Relaxed structures: P-3m1 MgCl2(0001) on R-3c AlF3(0001)

7 cells of MgCl2(0001) on 4 of AlF3(0001), with [41-50] along [1-210]; the film is strained by +0.3% and +0.3% in the plane and −0.2% along its normal. The learned potential PET-MAD placed the film on the substrate, for up to three pairs of terminations. DFT then relaxed up to 6 Å on each side of the interface, with the rest of the substrate held and the rest of the film rigid, and the same atoms of each slab alone.

The interface (36 Al, 56 Cl, 108 F and 28 Mg atoms), relaxed in r2SCAN+rVV10:
228
Lattice="-9.5902 0 0 4.7951 -8.3054 0 0 0 56" pbc="T T F"
F -2.363 -6.904 6.827
F -4.76 -2.751 6.827
F 2.723 -6.011 7.036
F 0.325 -1.858 7.036
F 1.335 -8.228 7.425
F -1.063 -4.075 7.425
Al 2.224 -7.052 8.212
Al -0.174 -2.899 8.212
Al -2.379 -6.89 8.438
Al -4.777 -2.737 8.438
F -3.902 -6.656 9.241
F -4.333 -4.217 9.229
F -6.3 -2.504 9.241
F -6.731 -0.065 9.229
F 0.884 -6.622 9.324
F -1.514 -2.469 9.324
F 2.954 -8.279 9.353
F 3.282 -5.855 9.412
F -1.46 -5.789 9.386
F 0.557 -4.127 9.353
F 0.885 -1.702 9.412
F -3.857 -1.637 9.386
Al -4.873 -5.567 10.366
Al 0.04 -5.494 10.391
Al -7.271 -1.414 10.366
Al -2.357 -1.341 10.391
F -5.273 -6.929 11.445
F -0.502 -6.91 11.408
F -3.378 -5.261 11.378
F 1.463 -5.271 11.444
F -5.736 -4.387 11.412
F -0.949 -4.408 11.43
F -7.67 -2.777 11.445
F -2.899 -2.757 11.408
F -5.776 -1.108 11.378
F -0.934 -1.119 11.444
F -3.347 -0.256 11.43
F -8.133 -0.234 11.412
Al -0.01 -8.302 12.455
Al -7.184 -4.154 12.478
Al -2.408 -4.149 12.455
Al -9.582 -0.001 12.478
F -1.441 -8.033 13.509
F 3.354 -8.033 13.509
F -3.839 -7.194 13.509
F 0.956 -7.194 13.509
F -1.913 -5.537 13.509
F 2.882 -5.537 13.509
F -3.839 -3.88 13.509
F 0.956 -3.88 13.509
F -6.236 -3.041 13.509
F -1.441 -3.041 13.509
F -4.311 -1.384 13.509
F 0.484 -1.384 13.509
Al -2.398 -6.921 14.549
Al 2.398 -6.921 14.549
Al -4.795 -2.768 14.549
Al 0 -2.768 14.549
F -0.957 -6.649 15.589
F 3.839 -6.649 15.589
F -3.354 -5.809 15.589
F 1.441 -5.809 15.589
F -5.28 -4.153 15.589
F -0.485 -4.153 15.589
F -3.354 -2.496 15.589
F 1.441 -2.496 15.589
F -5.752 -1.657 15.589
F -0.957 -1.657 15.589
F -7.677 0 15.589
F -2.882 0 15.589
Al -4.795 -5.537 16.629
Al 0 -5.537 16.629
Al -7.193 -1.384 16.629
Al -2.398 -1.384 16.629
F -4.311 -6.921 17.669
F 0.484 -6.921 17.669
F -6.236 -5.264 17.669
F -1.441 -5.264 17.669
F -3.839 -4.425 17.669
F 0.957 -4.425 17.669
F -6.708 -2.768 17.669
F -1.913 -2.768 17.669
F -8.634 -1.112 17.669
F -3.839 -1.112 17.669
F -6.236 -0.273 17.669
F -1.441 -0.273 17.669
Al -2.398 -4.153 18.709
Al 2.398 -4.153 18.709
Al -4.795 0 18.709
Al 0 0 18.709
F -3.354 -8.033 19.749
F 1.441 -8.033 19.749
F -0.957 -7.194 19.749
F 3.839 -7.194 19.749
F -2.882 -5.537 19.749
F 1.913 -5.537 19.749
F -5.752 -3.88 19.749
F -0.957 -3.88 19.749
F -3.354 -3.041 19.749
F 1.441 -3.041 19.749
F -5.28 -1.384 19.749
F -0.485 -1.384 19.749
Al -2.401 -6.915 20.782
Al 2.399 -6.941 20.807
Al -4.804 -2.767 20.784
Al 0.013 -2.761 20.799
F -1.919 -8.288 21.812
F -3.851 -6.672 21.848
F 0.941 -6.657 21.813
F -1.469 -5.777 21.818
F -4.312 -4.163 21.806
F 0.51 -4.163 21.808
F -6.255 -2.532 21.839
F -1.431 -2.491 21.814
F -3.862 -1.655 21.807
F -6.234 -5.81 21.859
F -8.609 -1.659 21.886
F -1.944 -0.016 21.896
Al -0.02 -5.547 22.844
Al -4.763 -5.513 22.864
Al -2.46 -1.492 22.907
Al -7.112 -1.345 22.897
F -2.903 -2.942 23.799
F -0.509 -6.913 23.864
F -3.4 -5.277 23.948
F 1.477 -5.263 23.851
F -0.829 -4.364 23.897
F -0.958 -1.213 23.944
F -5.705 -1.075 23.851
F -5.351 -6.875 23.959
F -5.702 -4.392 23.97
F -7.7 -2.693 24.022
F -3.334 -0.44 24.024
F -8.122 -0.238 23.985
Al 2.387 -4.16 24.787
Al -0.051 -0.01 24.765
Al -2.233 -4.287 25.008
Al 0.158 -8.059 25.075
F 1.244 -6.982 25.759
F -1.951 -5.7 25.852
F -2.023 -3.045 26.081
F -5.497 -0.523 26.243
F 4.641 -8.272 26.367
F -7.136 -4.115 26.391
Cl -3.425 -8.272 28.944
Cl -0.035 -7.072 28.915
Cl 3.404 -5.908 28.907
Cl -2.787 -4.717 28.919
Cl 0.639 -3.514 28.911
Cl -5.515 -2.356 28.913
Cl -2.088 -1.144 28.897
Mg 4.083 -7.88 30.28
Mg -2.078 -6.687 30.302
Mg 1.334 -5.505 30.272
Mg -4.829 -4.319 30.297
Mg -1.413 -3.124 30.273
Mg -7.561 -1.946 30.298
Mg -4.143 -0.753 30.266
Cl 2.025 -7.478 31.641
Cl -3.457 -2.726 31.647
Cl -0.038 -1.55 31.649
Cl -4.144 -6.295 31.659
Cl -0.717 -5.096 31.651
Cl -6.891 -3.93 31.65
Cl -6.181 -0.367 31.66
Cl 4.077 -7.876 34.76
Cl -2.088 -6.69 34.76
Cl 1.337 -5.503 34.76
Cl -4.828 -4.317 34.76
Cl -1.403 -3.13 34.76
Cl -7.568 -1.944 34.76
Cl -4.143 -0.757 34.76
Mg 2.022 -7.481 36.123
Mg -4.143 -6.294 36.123
Mg -0.718 -5.108 36.123
Mg -6.883 -3.921 36.123
Mg -3.458 -2.735 36.123
Mg -0.033 -1.548 36.123
Mg -6.198 -0.362 36.123
Cl -3.458 -8.272 37.485
Cl -0.033 -7.085 37.485
Cl 3.392 -5.899 37.485
Cl -2.773 -4.712 37.485
Cl 0.652 -3.526 37.485
Cl -5.513 -2.339 37.485
Cl -2.088 -1.153 37.485
Cl 4.077 -7.876 40.59
Cl -2.088 -6.69 40.59
Cl 1.337 -5.503 40.59
Cl -4.828 -4.317 40.59
Cl -1.403 -3.13 40.59
Cl -7.568 -1.944 40.59
Cl -4.143 -0.757 40.59
Mg 2.022 -7.481 41.952
Mg -4.143 -6.294 41.952
Mg -0.718 -5.108 41.952
Mg -6.883 -3.921 41.952
Mg -3.458 -2.735 41.952
Mg -0.033 -1.548 41.952
Mg -6.198 -0.362 41.952
Cl -3.458 -8.272 43.315
Cl -0.033 -7.085 43.315
Cl 3.392 -5.899 43.315
Cl -2.773 -4.712 43.315
Cl 0.652 -3.526 43.315
Cl -5.513 -2.339 43.315
Cl -2.088 -1.153 43.315
Cl 4.077 -7.882 46.406
Cl -2.088 -6.695 46.406
Cl 1.337 -5.509 46.406
Cl -4.828 -4.322 46.406
Cl -1.403 -3.136 46.406
Cl -7.568 -1.949 46.406
Cl -4.143 -0.763 46.406
Mg 2.021 -7.487 47.768
Mg -4.144 -6.301 47.768
Mg -0.719 -5.114 47.768
Mg -6.884 -3.928 47.768
Mg -3.459 -2.741 47.768
Mg -0.034 -1.555 47.768
Mg -6.199 -0.368 47.768
Cl -3.458 -8.276 49.141
Cl -0.033 -7.09 49.141
Cl 3.392 -5.903 49.141
Cl -2.773 -4.717 49.141
Cl 0.652 -3.53 49.141
Cl -5.513 -2.344 49.141
Cl -2.088 -1.157 49.141

The strained slab of P-3m1 MgCl2(0001) alone (56 Cl and 28 Mg atoms), relaxed in r2SCAN+rVV10:
84
Lattice="-9.5902 0 0 4.7951 -8.3054 0 0 0 33.6" pbc="T T F"
Cl -3.491 -8.294 6.677
Cl -0.065 -7.11 6.679
Cl 3.36 -5.922 6.677
Cl -2.805 -4.734 6.678
Cl 0.621 -3.549 6.677
Cl -5.546 -2.364 6.677
Cl -2.121 -1.177 6.677
Mg -2.121 -6.71 8.05
Mg 1.304 -5.525 8.049
Mg -4.861 -4.338 8.049
Mg -1.435 -3.152 8.05
Mg -7.601 -1.964 8.049
Mg -4.176 -0.779 8.048
Mg 4.043 -7.897 8.051
Cl 1.99 -7.503 9.411
Cl -4.175 -6.316 9.411
Cl -0.749 -5.13 9.411
Cl -6.914 -3.943 9.41
Cl -3.489 -2.758 9.411
Cl -0.064 -1.57 9.411
Cl -6.229 -0.384 9.41
Cl 4.048 -7.897 12.543
Cl -2.117 -6.711 12.543
Cl 1.308 -5.524 12.543
Cl -4.857 -4.338 12.543
Cl -1.432 -3.151 12.543
Cl -7.597 -1.965 12.543
Cl -4.172 -0.778 12.543
Mg 1.993 -7.502 13.905
Mg -4.172 -6.315 13.905
Mg -0.747 -5.129 13.905
Mg -6.912 -3.942 13.905
Mg -3.487 -2.756 13.905
Mg -0.062 -1.569 13.905
Mg -6.227 -0.383 13.905
Cl -3.487 -8.293 15.268
Cl -0.062 -7.106 15.268
Cl 3.363 -5.92 15.268
Cl -2.802 -4.733 15.268
Cl 0.623 -3.547 15.268
Cl -5.542 -2.36 15.268
Cl -2.117 -1.174 15.268
Cl 4.048 -7.897 18.372
Cl -2.117 -6.711 18.372
Cl 1.308 -5.524 18.372
Cl -4.857 -4.338 18.372
Cl -1.432 -3.151 18.372
Cl -7.597 -1.965 18.372
Cl -4.172 -0.778 18.372
Mg 1.993 -7.502 19.735
Mg -4.172 -6.315 19.735
Mg -0.747 -5.129 19.735
Mg -6.912 -3.942 19.735
Mg -3.487 -2.756 19.735
Mg -0.062 -1.569 19.735
Mg -6.227 -0.383 19.735
Cl -3.487 -8.293 21.098
Cl -0.062 -7.106 21.098
Cl 3.363 -5.92 21.098
Cl -2.802 -4.733 21.098
Cl 0.623 -3.547 21.098
Cl -5.542 -2.36 21.098
Cl -2.117 -1.174 21.098
Cl 4.048 -7.902 24.189
Cl -2.118 -6.716 24.189
Cl 1.308 -5.529 24.189
Cl -4.858 -4.343 24.189
Cl -1.433 -3.156 24.189
Cl -7.598 -1.97 24.189
Cl -4.173 -0.783 24.189
Mg 1.992 -7.508 25.55
Mg -4.173 -6.322 25.55
Mg -0.748 -5.135 25.55
Mg -6.913 -3.949 25.55
Mg -3.488 -2.762 25.55
Mg -0.063 -1.576 25.55
Mg -6.228 -0.389 25.55
Cl -3.488 -8.297 26.923
Cl -0.062 -7.111 26.923
Cl 3.363 -5.924 26.923
Cl -2.803 -4.738 26.923
Cl 0.623 -3.551 26.923
Cl -5.543 -2.365 26.923
Cl -2.118 -1.178 26.923

The interface (36 Al, 56 Cl, 108 F and 28 Mg atoms), relaxed in r2SCAN+rVV10:
228
Lattice="-9.5902 0 0 4.7951 -8.3054 0 0 0 57.6" pbc="T T F"
F 2.425 -6.735 6.703
F 0.027 -2.582 6.703
Al 2.452 -6.866 8.328
Al 0.054 -2.714 8.328
F -4.001 -6.348 8.98
F -6.399 -2.195 8.98
F 3.098 -8.258 9.088
F 0.938 -6.662 9.096
F -6.295 -5.58 9.129
F -1.356 -5.573 9.051
F 0.7 -4.105 9.088
F -1.46 -2.51 9.096
F -8.692 -1.428 9.129
F -3.754 -1.42 9.051
Al -0.079 -5.516 10.126
Al -2.476 -1.363 10.126
Al -4.809 -5.612 10.23
Al -7.207 -1.459 10.23
F -5.352 -6.941 11.237
F -0.512 -6.894 11.201
F 1.435 -5.284 11.175
F -3.366 -5.192 11.163
F -5.726 -4.38 11.16
F -0.906 -4.34 11.242
F -7.749 -2.789 11.237
F -2.909 -2.741 11.201
F -0.963 -1.131 11.175
F -5.763 -1.04 11.163
F -8.123 -0.228 11.16
F -3.304 -0.188 11.242
Al 0.009 -8.269 12.233
Al 2.387 -4.186 12.242
Al -2.388 -4.117 12.233
Al -0.01 -0.033 12.242
F 3.354 -8.067 13.305
F -1.442 -8.03 13.285
F -3.843 -7.209 13.269
F 0.946 -7.163 13.301
F 2.913 -5.56 13.259
F -1.931 -5.532 13.266
F -3.839 -3.878 13.285
F 0.956 -3.914 13.305
F -6.241 -3.057 13.269
F -1.452 -3.01 13.301
F -4.329 -1.379 13.266
F 0.515 -1.407 13.259
Al -2.398 -6.921 14.328
Al 2.398 -6.921 14.328
Al -4.795 -2.768 14.328
Al 0 -2.768 14.328
F -0.957 -6.649 15.368
F 3.839 -6.649 15.368
F -3.354 -5.809 15.368
F 1.441 -5.809 15.368
F -5.28 -4.153 15.368
F -0.485 -4.153 15.368
F -3.354 -2.496 15.368
F 1.441 -2.496 15.368
F -5.752 -1.657 15.368
F -0.957 -1.657 15.368
F -7.677 0 15.368
F -2.882 0 15.368
Al -4.795 -5.537 16.408
Al 0 -5.537 16.408
Al -7.193 -1.384 16.408
Al -2.398 -1.384 16.408
F -4.311 -6.921 17.448
F 0.484 -6.921 17.448
F -6.236 -5.264 17.448
F -1.441 -5.264 17.448
F -3.839 -4.425 17.448
F 0.957 -4.425 17.448
F -6.708 -2.768 17.448
F -1.913 -2.768 17.448
F -8.634 -1.112 17.448
F -3.839 -1.112 17.448
F -6.236 -0.273 17.448
F -1.441 -0.273 17.448
Al -2.398 -4.153 18.488
Al 2.398 -4.153 18.488
Al -4.795 0 18.488
Al 0 0 18.488
F -3.354 -8.033 19.528
F 1.441 -8.033 19.528
F -0.957 -7.194 19.528
F 3.839 -7.194 19.528
F -2.882 -5.537 19.528
F 1.913 -5.537 19.528
F -5.752 -3.88 19.528
F -0.957 -3.88 19.528
F -3.354 -3.041 19.528
F 1.441 -3.041 19.528
F -5.28 -1.384 19.528
F -0.485 -1.384 19.528
Al -2.398 -6.921 20.568
Al 2.398 -6.921 20.568
Al -4.795 -2.768 20.568
Al 0 -2.768 20.568
F -1.916 -8.3 21.608
F 0.957 -6.691 21.625
F -3.834 -6.627 21.622
F -1.427 -5.815 21.618
F 3.333 -5.782 21.585
F -4.311 -4.15 21.603
F 0.507 -4.172 21.58
F -6.229 -2.473 21.622
F -1.44 -2.536 21.625
F -3.821 -1.668 21.622
F -8.648 -1.627 21.581
F -1.894 -0.02 21.586
Al 0.034 -5.548 22.643
Al -2.364 -1.398 22.649
Al -4.831 -5.526 22.656
Al -7.224 -1.371 22.658
F -5.378 -6.927 23.635
F -0.906 -4.376 23.641
F -7.776 -2.779 23.62
F -0.53 -6.915 23.734
F 1.467 -5.277 23.689
F -3.413 -5.22 23.729
F -5.759 -4.384 23.685
F -2.929 -2.773 23.728
F -5.805 -1.06 23.73
F -0.94 -1.131 23.715
F -8.164 -0.248 23.703
F -3.303 -0.233 23.655
Al -2.317 -4.184 24.662
Al -7.179 -4.073 24.741
Al -4.717 -0.017 24.67
Al -4.788 -8.233 24.76
F 0.793 -4.052 25.725
F -1.615 -2.863 25.745
F 3.186 -8.192 25.756
F -4.116 -7.134 25.813
F 0.807 -7.009 25.754
F 2.918 -5.515 25.769
F -6.522 -2.973 25.805
F 0.476 -1.378 25.816
F -2.05 -5.26 25.89
F -4.49 -1.071 25.919
Al 2.342 -6.925 26.538
Al -0.08 -2.826 26.536
F -0.128 -2.942 28.146
F 2.33 -6.881 28.153
Cl -5.126 -6.063 30.649
Cl 1.033 -4.874 30.644
Cl -5.824 -2.502 30.642
Cl -1.706 -7.256 30.651
Cl -2.394 -3.69 30.652
Cl 0.345 -1.289 30.68
Cl -3.086 -0.159 30.677
Mg -3.762 -7.637 32.04
Mg 2.4 -6.461 32.004
Mg -1.02 -5.274 32.011
Mg -4.452 -4.084 32.018
Mg -7.875 -2.894 32.017
Mg -1.71 -1.717 32.044
Mg -5.136 -0.534 32.037
Cl 3.764 -8.031 33.397
Cl 0.347 -6.852 33.385
Cl -3.074 -5.66 33.389
Cl -6.51 -4.482 33.38
Cl -0.335 -3.302 33.389
Cl -3.769 -2.122 33.407
Cl -7.184 -0.921 33.402
Cl -3.767 -7.641 36.502
Cl 2.398 -6.455 36.502
Cl -1.027 -5.268 36.502
Cl -4.452 -4.082 36.502
Cl -7.877 -2.895 36.502
Cl -1.712 -1.709 36.502
Cl -5.137 -0.522 36.502
Mg 3.768 -8.037 37.864
Mg 0.343 -6.85 37.864
Mg -3.082 -5.664 37.864
Mg -6.507 -4.477 37.864
Mg -0.342 -3.291 37.864
Mg -3.767 -2.104 37.864
Mg -7.192 -0.918 37.864
Cl -1.712 -7.246 39.227
Cl -5.137 -6.059 39.227
Cl 1.028 -4.873 39.227
Cl -2.397 -3.686 39.227
Cl -5.822 -2.5 39.227
Cl 0.343 -1.313 39.227
Cl -3.082 -0.127 39.227
Cl -3.767 -7.641 42.332
Cl 2.398 -6.455 42.332
Cl -1.027 -5.268 42.332
Cl -4.452 -4.082 42.332
Cl -7.877 -2.895 42.332
Cl -1.712 -1.709 42.332
Cl -5.137 -0.522 42.332
Mg 3.768 -8.037 43.694
Mg 0.343 -6.85 43.694
Mg -3.082 -5.664 43.694
Mg -6.507 -4.477 43.694
Mg -0.342 -3.291 43.694
Mg -3.767 -2.104 43.694
Mg -7.192 -0.918 43.694
Cl -1.712 -7.246 45.057
Cl -5.137 -6.059 45.057
Cl 1.028 -4.873 45.057
Cl -2.397 -3.686 45.057
Cl -5.822 -2.5 45.057
Cl 0.343 -1.313 45.057
Cl -3.082 -0.127 45.057
Cl -3.771 -7.644 48.148
Cl 2.394 -6.458 48.148
Cl -1.031 -5.271 48.148
Cl -4.456 -4.085 48.148
Cl -7.881 -2.898 48.148
Cl -1.716 -1.712 48.148
Cl -5.141 -0.525 48.148
Mg 3.763 -8.041 49.509
Mg 0.338 -6.854 49.509
Mg -3.087 -5.668 49.509
Mg -6.512 -4.481 49.509
Mg -0.347 -3.295 49.509
Mg -3.772 -2.108 49.509
Mg -7.197 -0.922 49.509
Cl -1.716 -7.248 50.882
Cl -5.141 -6.062 50.882
Cl 1.024 -4.875 50.882
Cl -2.401 -3.689 50.882
Cl -5.826 -2.502 50.882
Cl 0.339 -1.316 50.882
Cl -3.086 -0.129 50.882
